Relaxed surfaces of BaMg2Si2 (I4/mmm)

Miller indices refer to the conventional cell with roughly a = 4.7 Å, c = 11.1 Å. A slab's termination, or an adsorbate's site, needn't be the most stable one. Unless it was free, the lattice is the bulk crystal's, which may come from another functional.

A (103) slab (5 Ba, 10 Mg and 10 Si atoms), relaxed in r2SCAN:
25
Lattice="4.6519 0 0 -2.3259 8.8927 0 0 0 28.777" pbc="T T F"
Mg 2.326 1.466 8.075
Ba 2.325 5.204 8.311
Si -0.001 7.741 8.252
Si 0 2.636 9.015
Mg 2.326 8.692 9.284
Mg 0 6.943 10.762
Si -0.001 4.135 10.925
Ba 2.326 1.506 11.463
Mg 2.326 5.106 12.133
Si 2.326 7.902 12.06
Mg 0 3.283 13.62
Si -0.001 0.517 13.968
Ba 0 6.835 14.388
Si 2.327 4.26 14.809
Mg 2.326 1.494 15.157
Mg 2.326 8.563 16.644
Si 2.325 5.768 16.717
Ba 0 3.271 17.314
Si 2.326 0.642 17.852
Mg 0 6.727 18.015
Mg 2.326 4.977 19.493
Si 2.326 2.141 19.762
Si 0.001 5.928 20.525
Ba 2.327 8.466 20.466
Mg 0 3.311 20.702

A (116) slab (7 Ba, 14 Mg and 14 Si atoms), relaxed in r2SCAN:
35
Lattice="6.5788 0 0 0 11.3036 0 0 0 26.4736" pbc="T T F"
Si 0 3.207 8.011
Ba 0 11.056 8.191
Mg 1.499 5.296 8.501
Mg 5.079 5.296 8.501
Si 0 7.601 8.949
Si 3.289 0.329 9.579
Ba 3.289 8.249 9.811
Mg 1.697 2.521 9.936
Mg 4.882 2.521 9.936
Si 3.289 4.81 10.549
Si 0 8.793 11.039
Ba 0 5.302 11.606
Mg 1.658 11.014 11.621
Mg 4.921 11.014 11.621
Si 0 1.906 12.201
Si 3.289 6.014 12.612
Ba 3.289 2.505 13.237
Mg 1.634 8.157 13.237
Mg 4.945 8.157 13.237
Si 3.289 10.3 13.862
Si 0 3.105 14.273
Mg 1.658 5.3 14.853
Mg 4.921 5.3 14.853
Ba 0 11.013 14.867
Si 0 7.521 15.435
Si 3.289 0.201 15.924
Mg 1.697 2.49 16.538
Mg 4.882 2.49 16.538
Ba 3.289 8.065 16.663
Si 3.289 4.682 16.895
Si 0 8.713 17.525
Mg 1.499 11.019 17.973
Mg 5.079 11.019 17.973
Ba 0 5.259 18.282
Si 0 1.804 18.463

A (001) slab (6 Ba, 12 Mg and 12 Si atoms), relaxed in r2SCAN:
30
Lattice="4.6519 0 0 0 9.3038 0 0 0 32.3382" pbc="T T F"
Ba 0 9.297 7.885
Si 2.326 2.163 9.188
Si 2.326 7.131 9.18
Mg 2.326 4.65 10.304
Mg 0 2.386 10.531
Mg 0 6.909 10.536
Mg 2.326 9.295 10.721
Si 0 4.649 12.17
Si 0 9.299 12.282
Ba 2.326 2.361 13.257
Ba 2.326 6.939 13.28
Si 0 4.643 14.582
Si 0 0.011 14.656
Mg 2.326 0.013 16.178
Mg 0 2.339 16.176
Mg 2.326 4.639 16.162
Mg 0 6.965 16.16
Si 2.326 6.967 17.682
Si 2.326 2.335 17.756
Ba 0 0.039 19.058
Ba 0 4.617 19.081
Si 2.326 6.983 20.056
Si 2.326 2.329 20.169
Mg 0 6.987 21.617
Mg 2.326 0.068 21.802
Mg 2.326 4.592 21.807
Mg 0 2.328 22.034
Si 0 4.815 23.15
Si 0 9.151 23.158
Ba 2.326 6.985 24.453

A (112) slab (6 Ba, 12 Mg and 12 Si atoms), relaxed in r2SCAN:
30
Lattice="6.4195 0 0 0 6.5788 0 0 0 31.1916" pbc="T T F"
Si 3.517 0 8.104
Ba 4.518 3.289 8.325
Mg 1.445 1.598 8.575
Mg 1.445 4.98 8.575
Si 5.692 0 9.062
Si 1.972 3.289 10.724
Mg 6.23 1.649 11.305
Mg 6.23 4.93 11.305
Ba 3.031 0 11.438
Si 4.101 3.289 11.959
Si 0.284 0 13.552
Mg 4.58 1.65 14.184
Ba 1.35 3.289 14.17
Mg 4.58 4.928 14.184
Si 2.416 0 14.821
Si 5.044 3.289 16.371
Ba 6.11 0 17.021
Mg 2.88 1.639 17.008
Mg 2.88 4.94 17.008
Si 0.756 3.289 17.64
Si 3.359 0 19.232
Ba 4.429 3.289 19.753
Mg 1.23 1.641 19.887
Mg 1.23 4.938 19.887
Si 5.488 0 20.468
Si 1.768 3.289 22.129
Mg 6.016 1.691 22.617
Mg 6.016 4.888 22.617
Ba 2.942 0 22.867
Si 3.943 3.289 23.087
